Relaxed point defects in ZnTiO3 (R-3)

Each is one defect in a periodic cell, named by the atoms that it adds and removes. Nearby atoms may have rearranged, and its site needn't be the most stable one. Unless it was free, the lattice is the bulk crystal's, which may come from another functional.

One O vacancy (O47Ti16Zn16, charge +1, atomic moments summing to 0.6 μB), loosely relaxed in r2SCAN:
79
Lattice="-5.0711 -8.7833 0 -10.1421 0 0 -5.0711 -2.9278 -9.2494" pbc="T T T"
Ti -15.195 -8.784 -8.973
Ti -10.133 -8.797 -8.962
Ti -7.579 -4.389 -8.98
Ti -12.656 -4.401 -8.941
O -14.197 -10.153 -8.15
O -16.876 -8.96 -8.15
O -11.81 -8.943 -8.155
O -14.506 -7.248 -8.152
O -9.41 -7.249 -8.18
O -6.615 -5.776 -8.163
O -14.352 -4.564 -8.151
O -9.275 -4.563 -8.176
O -6.897 -2.855 -8.152
O -9.145 -10.166 -8.14
O -11.656 -5.765 -8.112
O -11.942 -2.881 -8.101
Zn -10.093 -2.919 -7.358
Zn -12.68 -7.325 -7.32
Zn -7.581 -7.336 -7.326
Zn -5.06 -2.938 -7.332
Zn -10.127 -5.91 -6.652
Zn -12.698 -10.252 -6.575
Zn -15.213 -5.836 -6.57
Zn -17.742 -10.266 -6.545
O -8.683 -3.051 -5.75
O -15.915 -10.336 -5.706
O -10.876 -10.308 -5.715
O -13.535 -8.624 -5.723
O -8.464 -8.623 -5.726
O -16.207 -7.393 -5.738
O -11.129 -7.393 -5.729
O -13.368 -5.918 -5.734
O -8.347 -5.939 -5.742
O -5.962 -4.219 -5.732
O -13.68 -3.02 -5.733
Ti -15.228 -8.754 -4.918
Ti -10.141 -8.751 -4.9
Ti -7.644 -4.427 -4.919
Ti -12.868 -4.393 -4.765
Ti -12.679 -7.33 -4.359
Ti -5.172 -2.861 -4.382
Ti -7.617 -7.336 -4.349
Ti -10.101 -2.864 -4.314
O -9.197 -4.321 -3.56
O -11.824 -3.12 -3.603
O -11.694 -8.682 -3.519
O -6.633 -8.7 -3.537
O -14.371 -7.471 -3.546
O -9.3 -7.482 -3.531
O -11.991 -5.766 -3.539
O -6.933 -5.774 -3.546
O -4.159 -4.3 -3.536
O -6.81 -3.07 -3.538
O -9.437 -1.356 -3.491
O -4.385 -1.389 -3.537
Zn -10.157 -5.855 -2.699
Zn -5.106 -5.881 -2.67
Zn -2.535 -1.49 -2.713
Zn -7.59 -1.432 -2.641
Zn -15.194 -8.784 -1.918
Zn -10.122 -8.776 -1.93
Zn -7.609 -4.39 -1.941
Zn -12.64 -4.419 -1.846
O -13.358 -8.868 -1.068
O -8.29 -8.859 -1.101
O -10.982 -7.165 -1.089
O -5.903 -7.158 -1.108
O -13.644 -5.962 -1.106
O -8.578 -5.948 -1.113
O -10.811 -4.474 -1.102
O -5.766 -4.474 -1.108
O -8.435 -2.774 -1.086
O -3.37 -2.773 -1.144
O -11.113 -1.563 -1.117
O -6.042 -1.55 -1.099
Ti -12.661 -7.318 -0.266
Ti -7.598 -7.314 -0.296
Ti -10.12 -2.923 -0.28
Ti -5.048 -2.931 -0.32

One Ti vacancy (O48Ti15Zn16, charge -3, atomic moments summing to 0.9 μB), loosely relaxed in r2SCAN:
79
Lattice="-5.0711 -8.7833 0 -10.1421 0 0 -5.0711 -2.9278 -9.2494" pbc="T T T"
Ti -15.211 -8.784 -8.955
Ti -10.112 -8.792 -8.97
Ti -12.695 -4.42 -8.971
Ti -7.612 -4.369 -8.977
O -9.152 -10.185 -8.177
O -11.83 -8.912 -8.209
O -6.646 -5.787 -8.203
O -9.285 -4.553 -8.154
O -14.381 -4.542 -8.178
O -11.946 -2.867 -8.207
O -6.892 -2.841 -8.183
O -14.234 -10.162 -8.14
O -16.895 -8.939 -8.142
O -9.441 -7.252 -8.149
O -14.502 -7.249 -8.143
O -11.698 -5.769 -8.148
Zn -12.629 -7.325 -7.267
Zn -7.627 -7.281 -7.266
Zn -10.161 -2.966 -7.275
Zn -5.079 -2.92 -7.071
Zn -17.714 -10.178 -6.561
Zn -12.748 -10.245 -6.564
Zn -15.173 -5.916 -6.568
Zn -10.136 -5.863 -6.417
O -10.927 -10.236 -5.892
O -5.947 -4.337 -5.888
O -13.552 -2.986 -5.891
O -15.887 -10.311 -5.753
O -16.192 -7.432 -5.758
O -13.552 -8.606 -5.744
O -8.474 -8.621 -5.718
O -11.133 -7.404 -5.685
O -13.362 -5.91 -5.729
O -8.29 -5.93 -5.705
O -10.99 -4.223 -5.704
O -8.58 -3.034 -5.727
Ti -15.223 -8.778 -4.89
Ti -12.827 -4.261 -4.895
Ti -7.408 -4.313 -4.878
Ti -10.148 -9.028 -4.827
Ti -12.622 -7.292 -4.384
Ti -7.683 -7.3 -4.371
Ti -10.123 -2.994 -4.373
O -6.866 -5.8 -3.552
O -11.826 -3.053 -3.558
O -11.733 -8.716 -3.536
O -6.627 -8.685 -3.539
O -14.346 -7.488 -3.542
O -9.285 -7.406 -3.506
O -11.95 -5.8 -3.486
O -9.217 -4.339 -3.496
O -9.452 -1.402 -3.539
O -3.919 -4.439 -3.448
O -6.934 -3.178 -3.444
O -4.366 -1.229 -3.448
Zn -7.587 -1.493 -2.751
Zn -2.582 -1.472 -2.769
Zn -5.062 -5.841 -2.75
Zn -10.15 -5.861 -2.65
Zn -15.213 -8.783 -1.992
Zn -10.128 -8.81 -1.955
Zn -7.592 -4.385 -1.954
Zn -12.686 -4.389 -1.944
O -13.379 -8.866 -1.12
O -8.303 -8.835 -1.07
O -10.974 -7.175 -1.091
O -5.914 -7.16 -1.12
O -13.641 -5.956 -1.072
O -8.583 -5.915 -1.09
O -10.867 -4.467 -1.078
O -5.745 -4.473 -1.093
O -8.476 -2.78 -1.07
O -3.391 -2.754 -1.091
O -6.068 -1.571 -1.093
O -11.129 -1.546 -1.129
Ti -12.683 -7.355 -0.276
Ti -7.575 -7.31 -0.279
Ti -10.168 -2.898 -0.277
Ti -5.07 -2.925 -0.279

One interstitial O atom (O49Ti16Zn16, charge -1, atomic moments summing to 0.9 μB), loosely relaxed in r2SCAN:
81
Lattice="-5.0711 -8.7833 0 -10.1421 0 0 -5.0711 -2.9278 -9.2494" pbc="T T T"
Ti -15.225 -8.796 -8.983
Ti -7.614 -4.427 -8.952
Ti -10.196 -8.774 -8.933
Ti -12.672 -4.362 -8.915
O -14.265 -10.184 -8.162
O -16.911 -8.924 -8.169
O -14.504 -7.264 -8.172
O -9.459 -7.228 -8.192
O -11.703 -5.763 -8.165
O -9.31 -4.566 -8.197
O -9.183 -10.157 -8.128
O -11.86 -9.019 -8.073
O -6.607 -5.775 -8.118
O -14.39 -4.553 -8.129
O -6.915 -2.884 -8.141
O -12.024 -2.81 -8.086
Zn -12.669 -7.328 -7.343
Zn -7.628 -7.311 -7.343
Zn -10.153 -2.95 -7.327
Zn -5.078 -2.926 -7.259
Zn -10.132 -5.86 -6.618
Zn -15.199 -5.837 -6.55
Zn -12.654 -10.259 -6.532
Zn -17.754 -10.241 -6.54
O -8.423 -8.555 -5.798
O -11.098 -7.415 -5.75
O -13.326 -5.977 -5.797
O -8.603 -3.012 -5.759
O -15.921 -10.307 -5.706
O -10.822 -10.342 -5.684
O -13.515 -8.645 -5.709
O -16.161 -7.387 -5.716
O -8.295 -5.903 -5.735
O -10.96 -4.233 -5.75
O -5.901 -4.221 -5.681
O -13.649 -3.018 -5.71
Ti -12.68 -4.424 -4.966
Ti -15.2 -8.775 -4.895
Ti -10.088 -8.796 -4.943
Ti -7.596 -4.36 -4.924
Ti -12.636 -7.351 -4.365
Ti -7.584 -7.292 -4.364
Ti -10.15 -2.936 -4.359
Ti -5.028 -2.932 -4.215
O -4.012 -4.504 -3.68
O -4.168 -1.273 -3.693
O -11.932 -5.812 -3.558
O -6.878 -3.017 -3.592
O -11.647 -8.711 -3.525
O -6.602 -8.658 -3.523
O -14.318 -7.495 -3.529
O -9.263 -7.459 -3.548
O -6.897 -5.755 -3.526
O -9.164 -4.306 -3.526
O -11.822 -3.115 -3.541
O -9.46 -1.395 -3.521
Zn -10.13 -5.868 -2.704
Zn -5.076 -5.884 -2.669
Zn -2.468 -1.461 -2.677
Zn -7.639 -1.416 -2.638
O -5.069 -2.95 -2.312
Zn -10.132 -8.761 -1.964
Zn -12.643 -4.441 -1.99
Zn -15.225 -8.774 -1.925
Zn -7.675 -4.4 -1.95
O -8.313 -8.886 -1.099
O -13.421 -8.829 -1.072
O -5.948 -7.182 -1.08
O -11.036 -7.15 -1.102
O -8.611 -5.987 -1.104
O -13.711 -5.928 -1.106
O -10.822 -4.464 -1.107
O -8.461 -2.743 -1.088
O -11.117 -1.552 -1.1
O -3.262 -2.838 -1.037
O -6.125 -1.362 -0.959
O -5.989 -4.586 -0.916
Ti -5.113 -2.929 -0.411
Ti -7.628 -7.351 -0.261
Ti -12.719 -7.29 -0.266
Ti -10.132 -2.923 -0.269

One interstitial Ti atom (O48Ti17Zn16, charge +4), loosely relaxed in r2SCAN:
81
Lattice="-5.0711 -8.7833 0 -10.1421 0 0 -5.0711 -2.9278 -9.2494" pbc="T T T"
Ti -10.161 -8.828 -9.026
Ti -12.705 -4.355 -9.029
Ti -7.562 -4.396 -9.028
Ti -15.211 -8.788 -8.946
Ti -10.148 -5.853 -8.927
O -14.219 -10.168 -8.151
O -9.148 -10.137 -8.18
O -16.909 -8.955 -8.155
O -11.828 -8.924 -8.214
O -14.515 -7.235 -8.155
O -6.643 -5.785 -8.21
O -14.347 -4.582 -8.184
O -11.959 -2.863 -8.213
O -6.94 -2.857 -8.185
O -9.419 -7.305 -8.062
O -11.763 -5.759 -8.057
O -9.253 -4.5 -8.061
Zn -5.075 -2.932 -7.739
Zn -12.701 -7.368 -7.275
Zn -7.556 -7.321 -7.273
Zn -10.174 -2.883 -7.272
Zn -17.724 -10.201 -6.602
Zn -12.728 -10.248 -6.605
Zn -15.182 -5.902 -6.606
Zn -10.135 -5.856 -6.136
O -10.865 -10.261 -5.817
O -5.957 -4.283 -5.815
O -13.593 -3.026 -5.819
O -15.911 -10.336 -5.721
O -13.516 -8.615 -5.722
O -8.455 -8.645 -5.664
O -16.205 -7.403 -5.725
O -11.135 -7.432 -5.696
O -13.396 -5.923 -5.665
O -8.27 -5.929 -5.694
O -11.006 -4.206 -5.694
O -8.568 -3.001 -5.667
Ti -15.213 -8.783 -4.931
Ti -12.649 -4.431 -4.852
Ti -7.647 -4.39 -4.852
Ti -5.067 -2.924 -4.948
Ti -10.12 -8.737 -4.848
Ti -12.687 -7.355 -4.321
Ti -7.57 -7.316 -4.321
Ti -10.16 -2.908 -4.319
O -11.67 -8.714 -3.486
O -6.59 -8.669 -3.518
O -14.349 -7.527 -3.521
O -9.291 -7.496 -3.525
O -11.985 -5.773 -3.526
O -6.9 -5.756 -3.489
O -9.142 -4.304 -3.522
O -4.197 -4.211 -3.515
O -11.849 -3.101 -3.489
O -6.612 -3.043 -3.521
O -4.399 -1.539 -3.522
O -9.481 -1.379 -3.521
Zn -5.051 -5.94 -2.76
Zn -7.679 -1.445 -2.763
Zn -2.481 -1.411 -2.766
Zn -10.141 -5.861 -2.673
Ti -5.069 -2.938 -2.315
Zn -15.214 -8.787 -1.954
Zn -10.161 -8.712 -1.86
Zn -12.599 -4.414 -1.869
Zn -7.665 -4.448 -1.869
O -13.369 -8.869 -1.102
O -8.309 -8.886 -1.14
O -11.003 -7.118 -1.108
O -5.918 -7.146 -1.103
O -8.621 -5.973 -1.109
O -13.683 -5.926 -1.141
O -10.8 -4.482 -1.107
O -5.744 -4.32 -1.107
O -8.435 -2.759 -1.14
O -3.53 -2.815 -1.109
O -5.944 -1.653 -1.111
O -11.141 -1.557 -1.106
Ti -12.667 -7.287 -0.307
Ti -7.638 -7.325 -0.308
Ti -10.122 -2.953 -0.308

One interstitial Ti atom (O48Ti17Zn16, charge +3, atomic moments summing to 0.9 μB), loosely relaxed in r2SCAN:
81
Lattice="-5.0711 -8.7833 0 -10.1421 0 0 -5.0711 -2.9278 -9.2494" pbc="T T T"
Ti -10.16 -8.822 -9.012
Ti -10.146 -5.858 -9.044
Ti -12.695 -4.364 -9.013
Ti -7.572 -4.399 -9.012
Ti -15.212 -8.789 -8.949
O -9.152 -10.146 -8.175
O -16.907 -8.953 -8.153
O -11.831 -8.932 -8.2
O -14.514 -7.238 -8.154
O -6.636 -5.784 -8.198
O -14.35 -4.575 -8.178
O -11.962 -2.859 -8.201
O -6.931 -2.859 -8.178
O -14.223 -10.169 -8.15
O -9.428 -7.3 -8.072
O -11.748 -5.756 -8.066
O -9.255 -4.521 -8.066
Zn -5.075 -2.933 -7.621
Zn -12.698 -7.356 -7.283
Zn -7.569 -7.323 -7.28
Zn -10.163 -2.898 -7.28
Zn -17.727 -10.215 -6.596
Zn -12.714 -10.247 -6.597
Zn -15.189 -5.89 -6.598
Zn -10.138 -5.853 -6.257
O -10.854 -10.27 -5.805
O -5.956 -4.266 -5.812
O -13.606 -3.031 -5.811
O -15.91 -10.332 -5.723
O -13.518 -8.617 -5.724
O -8.451 -8.638 -5.678
O -16.202 -7.402 -5.728
O -11.131 -7.424 -5.703
O -13.391 -5.928 -5.676
O -8.281 -5.928 -5.699
O -11.004 -4.211 -5.699
O -8.576 -3.002 -5.68
Ti -15.212 -8.782 -4.929
Ti -10.123 -8.747 -4.866
Ti -12.658 -4.424 -4.863
Ti -7.64 -4.388 -4.865
Ti -5.065 -2.929 -4.832
Ti -12.68 -7.347 -4.327
Ti -7.58 -7.313 -4.327
Ti -10.158 -2.915 -4.325
O -11.675 -8.712 -3.498
O -6.593 -8.667 -3.521
O -14.347 -7.522 -3.522
O -9.29 -7.489 -3.527
O -11.981 -5.777 -3.525
O -6.901 -5.76 -3.501
O -9.149 -4.305 -3.523
O -4.162 -4.249 -3.516
O -11.845 -3.098 -3.499
O -6.665 -3.055 -3.516
O -4.38 -1.484 -3.516
O -9.481 -1.381 -3.523
Zn -10.14 -5.859 -2.683
Zn -5.058 -5.939 -2.74
Zn -7.683 -1.437 -2.742
Zn -2.471 -1.412 -2.742
Ti -5.07 -2.929 -2.315
Zn -15.213 -8.784 -1.945
Zn -10.154 -8.703 -1.888
Zn -12.6 -4.421 -1.885
Zn -7.669 -4.446 -1.884
O -13.373 -8.866 -1.103
O -8.311 -8.882 -1.127
O -5.921 -7.153 -1.101
O -11.006 -7.121 -1.106
O -8.619 -5.975 -1.107
O -13.678 -5.93 -1.13
O -10.802 -4.478 -1.105
O -5.76 -4.375 -1.113
O -8.437 -2.761 -1.129
O -3.476 -2.804 -1.112
O -11.134 -1.554 -1.105
O -5.978 -1.61 -1.112
Ti -12.673 -7.295 -0.301
Ti -7.632 -7.328 -0.301
Ti -10.124 -2.944 -0.303

O in place of one Zn atom (O49Ti16Zn15, charge +2), loosely relaxed in r2SCAN:
80
Lattice="-5.0711 -8.7833 0 -10.1421 0 0 -5.0711 -2.9278 -9.2494" pbc="T T T"
Ti -10.235 -8.619 -9.118
Ti -7.623 -4.568 -9.113
Ti -12.73 -4.378 -8.963
Ti -15.214 -8.771 -8.933
O -9.596 -10.449 -8.163
O -14.157 -10.183 -8.168
O -11.856 -8.915 -8.175
O -6.624 -5.787 -8.154
O -9.258 -4.533 -8.164
O -16.933 -9.016 -8.146
O -14.501 -7.28 -8.141
O -9.463 -7.271 -8.129
O -11.683 -5.748 -8.131
O -14.334 -4.711 -8.149
O -12.04 -2.818 -8.115
O -6.539 -2.714 -8.142
O -5.257 -2.677 -7.703
Zn -7.61 -7.348 -7.305
Zn -10.129 -2.917 -7.301
Zn -12.678 -7.282 -7.247
Zn -15.208 -5.771 -6.558
Zn -17.715 -10.32 -6.46
Zn -12.676 -10.188 -6.507
Zn -10.142 -5.859 -6.476
O -8.469 -8.67 -5.771
O -8.558 -3.001 -5.772
O -15.871 -10.317 -5.729
O -13.518 -8.597 -5.715
O -16.186 -7.393 -5.739
O -11.121 -7.406 -5.689
O -13.366 -5.933 -5.704
O -8.302 -5.946 -5.728
O -10.983 -4.211 -5.716
O -10.919 -10.292 -5.605
O -5.918 -4.272 -5.628
O -13.616 -3.008 -5.618
Ti -15.215 -8.761 -4.905
Ti -10.123 -8.788 -4.885
Ti -12.667 -4.4 -4.874
Ti -7.603 -4.375 -4.921
Ti -7.601 -7.296 -4.37
Ti -5.068 -2.939 -4.414
Ti -12.657 -7.327 -4.313
Ti -10.134 -2.912 -4.342
O -11.698 -8.686 -3.473
O -6.615 -8.689 -3.546
O -14.357 -7.488 -3.511
O -9.269 -7.494 -3.522
O -11.978 -5.787 -3.479
O -6.935 -5.789 -3.511
O -9.157 -4.295 -3.544
O -4.07 -4.308 -3.468
O -11.783 -3.101 -3.48
O -6.76 -3.101 -3.514
O -9.434 -1.374 -3.526
O -4.359 -1.388 -3.494
Zn -5.088 -5.861 -2.806
Zn -2.513 -1.466 -2.808
Zn -10.128 -5.848 -2.741
Zn -7.599 -1.475 -2.722
Zn -15.222 -8.763 -1.956
Zn -10.066 -8.827 -1.978
Zn -7.622 -4.353 -2.012
Zn -12.695 -4.459 -1.937
O -5.947 -7.097 -1.17
O -10.945 -7.206 -1.111
O -8.62 -5.903 -1.134
O -10.858 -4.516 -1.059
O -5.802 -4.415 -1.086
O -8.447 -2.754 -1.117
O -3.38 -2.805 -1.053
O -11.099 -1.548 -1.073
O -6.053 -1.519 -1.077
O -13.418 -8.872 -1.037
O -8.238 -8.853 -1.011
O -13.665 -5.998 -0.954
Ti -7.634 -7.212 -0.357
Ti -12.542 -7.361 -0.308
Ti -10.115 -2.964 -0.292
Ti -5.14 -2.833 -0.19

O in place of one Zn atom (O49Ti16Zn15, charge -2), loosely relaxed in r2SCAN:
80
Lattice="-5.0711 -8.7833 0 -10.1421 0 0 -5.0711 -2.9278 -9.2494" pbc="T T T"
Ti -15.241 -8.803 -8.978
Ti -10.212 -8.819 -9.008
Ti -12.72 -4.419 -8.962
Ti -7.588 -4.392 -8.948
O -9.648 -10.694 -8.662
O -14.293 -10.189 -8.172
O -11.862 -8.966 -8.16
O -14.512 -7.291 -8.159
O -9.467 -7.234 -8.151
O -14.318 -4.711 -8.164
O -7.082 -2.842 -8.182
O -16.866 -8.895 -8.132
O -11.705 -5.789 -8.135
O -6.628 -5.781 -8.127
O -9.31 -4.567 -8.143
O -12.049 -2.854 -8.101
O -8.955 -9.773 -7.79
Zn -12.704 -7.335 -7.313
Zn -7.633 -7.318 -7.302
Zn -10.164 -2.947 -7.314
Zn -12.577 -10.333 -6.608
Zn -10.15 -5.875 -6.564
Zn -15.21 -5.743 -6.594
Zn -17.731 -10.325 -6.374
O -15.893 -10.329 -5.713
O -13.501 -8.666 -5.722
O -8.421 -8.61 -5.658
O -16.155 -7.378 -5.701
O -11.12 -7.417 -5.704
O -13.376 -5.953 -5.7
O -8.313 -5.946 -5.711
O -10.993 -4.244 -5.705
O -8.593 -3.02 -5.713
O -10.863 -10.294 -5.632
O -5.946 -4.276 -5.631
O -13.622 -3.046 -5.616
Ti -15.19 -8.762 -4.915
Ti -10.131 -8.804 -4.864
Ti -12.676 -4.418 -4.858
Ti -7.614 -4.397 -4.883
Ti -5.078 -2.948 -4.422
Ti -12.656 -7.343 -4.349
Ti -7.605 -7.335 -4.319
Ti -10.13 -2.934 -4.329
O -11.673 -8.69 -3.498
O -6.616 -8.722 -3.534
O -14.349 -7.506 -3.526
O -9.282 -7.473 -3.491
O -11.979 -5.81 -3.497
O -6.931 -5.78 -3.506
O -9.177 -4.318 -3.511
O -4.091 -4.326 -3.489
O -11.806 -3.099 -3.499
O -6.758 -3.097 -3.509
O -9.438 -1.396 -3.52
O -4.37 -1.406 -3.523
Zn -5.082 -5.873 -2.717
Zn -7.592 -1.481 -2.678
Zn -2.556 -1.485 -2.675
Zn -10.156 -5.864 -2.649
Zn -15.188 -8.792 -1.906
Zn -10.2 -8.787 -1.9
Zn -12.705 -4.422 -1.896
Zn -7.606 -4.425 -1.935
O -13.306 -8.932 -1.162
O -6.047 -7.138 -1.234
O -8.339 -8.898 -1.149
O -11.077 -7.189 -1.061
O -13.691 -5.974 -1.076
O -8.635 -5.963 -1.117
O -10.864 -4.477 -1.101
O -5.791 -4.499 -1.063
O -8.464 -2.808 -1.123
O -3.391 -2.788 -1.088
O -6.037 -1.584 -1.078
O -11.121 -1.548 -1.077
Ti -7.662 -7.374 -0.307
Ti -10.125 -2.939 -0.26
Ti -12.751 -7.338 -0.168
Ti -5.061 -2.942 -0.247

O in place of one Zn atom (O49Ti16Zn15, charge -4), loosely relaxed in r2SCAN:
80
Lattice="-5.0711 -8.7833 0 -10.1421 0 0 -5.0711 -2.9278 -9.2494" pbc="T T T"
Ti -15.21 -8.786 -8.954
Ti -10.138 -8.803 -9.007
Ti -12.699 -4.385 -9.003
Ti -7.588 -4.384 -9.009
O -9.045 -10 -8.225
O -11.82 -8.943 -8.165
O -9.441 -7.228 -8.189
O -11.683 -5.778 -8.187
O -6.628 -5.768 -8.167
O -14.284 -4.724 -8.221
O -9.306 -4.559 -8.191
O -11.975 -2.858 -8.17
O -7.1 -2.837 -8.23
O -14.262 -10.168 -8.145
O -16.882 -8.912 -8.147
O -14.49 -7.271 -8.147
Zn -12.65 -7.319 -7.29
Zn -7.623 -7.298 -7.297
Zn -10.156 -2.955 -7.29
Zn -17.856 -10.258 -6.666
Zn -12.606 -10.341 -6.668
Zn -15.168 -5.755 -6.663
O -5.078 -2.897 -6.638
Zn -10.14 -5.853 -6.545
O -15.876 -10.326 -5.743
O -13.545 -8.586 -5.743
O -8.505 -8.623 -5.748
O -16.217 -7.434 -5.747
O -11.155 -7.348 -5.699
O -8.34 -5.986 -5.698
O -13.356 -5.89 -5.743
O -10.928 -4.235 -5.694
O -8.564 -3.056 -5.747
O -11.241 -10.039 -5.374
O -5.975 -4.689 -5.406
O -13.228 -2.828 -5.405
Ti -15.214 -8.781 -4.944
Ti -5.068 -2.923 -4.949
Ti -10.142 -8.75 -4.799
Ti -12.659 -4.402 -4.799
Ti -7.628 -4.404 -4.798
Ti -12.69 -7.31 -4.361
Ti -7.61 -7.337 -4.367
Ti -10.126 -2.929 -4.364
O -6.626 -8.744 -3.553
O -14.403 -7.454 -3.552
O -4.015 -4.301 -3.574
O -6.786 -3.16 -3.575
O -9.398 -1.368 -3.555
O -4.409 -1.332 -3.587
O -9.292 -7.445 -3.501
O -11.945 -5.797 -3.5
O -9.192 -4.327 -3.498
O -11.754 -8.556 -3.367
O -6.992 -5.902 -3.379
O -11.679 -3.105 -3.374
Zn -5.072 -5.748 -2.826
Zn -7.516 -1.519 -2.832
Zn -2.627 -1.515 -2.835
Zn -10.144 -5.857 -2.633
Zn -15.21 -8.781 -1.992
Zn -10.155 -8.801 -1.946
Zn -12.687 -4.368 -1.943
Zn -7.578 -4.391 -1.946
O -8.309 -8.856 -1.188
O -13.658 -5.939 -1.186
O -8.456 -2.769 -1.182
O -13.403 -8.844 -1.087
O -10.972 -7.16 -1.07
O -5.92 -7.187 -1.088
O -8.594 -5.921 -1.075
O -10.853 -4.48 -1.068
O -5.752 -4.467 -1.129
O -3.395 -2.748 -1.13
O -6.065 -1.564 -1.135
O -11.098 -1.533 -1.09
Ti -7.61 -7.353 -0.309
Ti -12.707 -7.296 -0.307
Ti -10.108 -2.908 -0.306
Ti -5.073 -2.922 -0.297

O in place of one Zn atom (O49Ti16Zn15, charge +1, atomic moments summing to 0.9 μB), loosely relaxed in r2SCAN:
80
Lattice="-5.0711 -8.7833 0 -10.1421 0 0 -5.0711 -2.9278 -9.2494" pbc="T T T"
Ti -10.254 -8.612 -9.109
Ti -7.594 -4.544 -9.105
Ti -12.74 -4.397 -8.957
Ti -15.233 -8.79 -8.937
O -14.175 -10.194 -8.173
O -11.876 -8.881 -8.201
O -9.242 -4.523 -8.167
O -9.622 -10.404 -8.121
O -16.953 -9.023 -8.142
O -14.513 -7.318 -8.138
O -9.447 -7.274 -8.132
O -6.616 -5.782 -8.147
O -11.651 -5.747 -8.133
O -14.291 -4.778 -8.139
O -12.048 -2.824 -8.115
O -6.609 -2.704 -8.138
O -5.269 -2.702 -7.783
Zn -12.688 -7.274 -7.252
Zn -7.599 -7.343 -7.302
Zn -10.142 -2.928 -7.299
Zn -15.198 -5.765 -6.55
Zn -17.727 -10.308 -6.473
Zn -12.669 -10.193 -6.5
Zn -10.139 -5.862 -6.497
O -8.46 -8.657 -5.752
O -8.563 -3.004 -5.761
O -15.877 -10.315 -5.726
O -13.519 -8.592 -5.707
O -16.179 -7.389 -5.735
O -11.124 -7.4 -5.69
O -13.362 -5.927 -5.693
O -8.303 -5.944 -5.729
O -10.98 -4.215 -5.718
O -10.912 -10.276 -5.598
O -5.92 -4.263 -5.634
O -13.613 -3.004 -5.623
Ti -15.209 -8.759 -4.905
Ti -10.132 -8.79 -4.882
Ti -12.668 -4.388 -4.871
Ti -7.601 -4.377 -4.918
Ti -7.605 -7.305 -4.369
Ti -5.069 -2.93 -4.419
Ti -12.659 -7.32 -4.315
Ti -10.128 -2.91 -4.342
O -11.691 -8.671 -3.474
O -6.614 -8.689 -3.54
O -14.357 -7.488 -3.508
O -9.267 -7.486 -3.514
O -11.98 -5.782 -3.473
O -6.93 -5.793 -3.514
O -9.158 -4.297 -3.54
O -4.07 -4.295 -3.474
O -11.78 -3.099 -3.487
O -6.755 -3.103 -3.52
O -9.431 -1.376 -3.525
O -4.358 -1.385 -3.493
Zn -5.08 -5.855 -2.808
Zn -2.512 -1.471 -2.796
Zn -10.133 -5.845 -2.733
Zn -7.592 -1.471 -2.727
Zn -10.066 -8.821 -1.969
Zn -7.613 -4.365 -2.013
Zn -15.222 -8.764 -1.946
Zn -12.694 -4.456 -1.928
O -5.954 -7.095 -1.157
O -10.965 -7.213 -1.11
O -8.633 -5.913 -1.14
O -10.862 -4.52 -1.055
O -5.79 -4.402 -1.099
O -8.437 -2.775 -1.122
O -3.358 -2.793 -1.056
O -11.081 -1.558 -1.069
O -6.04 -1.527 -1.084
O -13.414 -8.882 -1.047
O -8.236 -8.853 -1.032
O -13.673 -6.003 -0.965
Ti -12.571 -7.376 -0.312
Ti -7.642 -7.217 -0.349
Ti -10.093 -2.972 -0.278
Ti -5.116 -2.831 -0.201

O in place of one Zn atom (O49Ti16Zn15, charge -1, atomic moments summing to 0.9 μB), loosely relaxed in r2SCAN:
80
Lattice="-5.0711 -8.7833 0 -10.1421 0 0 -5.0711 -2.9278 -9.2494" pbc="T T T"
Ti -10.247 -8.77 -9.043
Ti -15.2 -8.741 -8.959
Ti -12.734 -4.416 -8.942
Ti -7.597 -4.389 -8.949
O -9.812 -10.758 -8.436
O -14.294 -10.17 -8.182
O -16.916 -8.959 -8.183
O -11.867 -8.948 -8.161
O -9.474 -7.243 -8.163
O -14.335 -4.708 -8.155
O -7.072 -2.828 -8.184
O -14.507 -7.275 -8.124
O -11.704 -5.772 -8.128
O -6.639 -5.781 -8.137
O -9.316 -4.555 -8.149
O -12.039 -2.823 -8.124
O -9.145 -9.877 -7.707
Zn -12.685 -7.322 -7.27
Zn -7.629 -7.339 -7.319
Zn -10.148 -2.935 -7.302
Zn -12.579 -10.331 -6.595
Zn -10.142 -5.874 -6.553
Zn -15.206 -5.75 -6.576
Zn -17.708 -10.343 -6.403
O -15.88 -10.33 -5.718
O -13.493 -8.663 -5.716
O -8.422 -8.624 -5.696
O -16.157 -7.394 -5.723
O -11.114 -7.418 -5.696
O -13.37 -5.954 -5.69
O -8.307 -5.948 -5.724
O -10.987 -4.24 -5.704
O -8.588 -3.024 -5.714
O -10.863 -10.3 -5.627
O -5.937 -4.272 -5.635
O -13.613 -3.054 -5.616
Ti -15.184 -8.767 -4.917
Ti -10.119 -8.807 -4.875
Ti -7.607 -4.402 -4.889
Ti -12.665 -4.422 -4.846
Ti -5.073 -2.955 -4.428
Ti -12.654 -7.342 -4.338
Ti -7.596 -7.333 -4.347
Ti -10.127 -2.928 -4.329
O -11.686 -8.7 -3.49
O -6.611 -8.718 -3.545
O -14.351 -7.5 -3.525
O -9.273 -7.484 -3.516
O -11.972 -5.814 -3.476
O -6.933 -5.79 -3.514
O -9.162 -4.309 -3.51
O -4.082 -4.328 -3.476
O -11.795 -3.106 -3.495
O -6.751 -3.112 -3.507
O -9.432 -1.392 -3.513
O -4.357 -1.405 -3.523
Zn -10.123 -5.858 -2.686
Zn -5.09 -5.87 -2.741
Zn -7.598 -1.496 -2.685
Zn -2.532 -1.492 -2.689
Zn -10.138 -8.859 -1.976
Zn -15.225 -8.765 -1.936
Zn -12.721 -4.436 -1.889
Zn -7.614 -4.408 -1.944
O -8.325 -8.893 -1.15
O -6.044 -7.114 -1.226
O -13.387 -8.868 -1.083
O -10.978 -7.204 -1.142
O -8.641 -5.935 -1.098
O -10.874 -4.478 -1.08
O -5.792 -4.481 -1.067
O -8.468 -2.779 -1.108
O -3.396 -2.786 -1.085
O -6.067 -1.567 -1.084
O -11.124 -1.537 -1.079
O -13.69 -6.033 -1.016
Ti -12.552 -7.36 -0.301
Ti -7.666 -7.37 -0.308
Ti -10.15 -2.918 -0.266
Ti -5.063 -2.91 -0.248
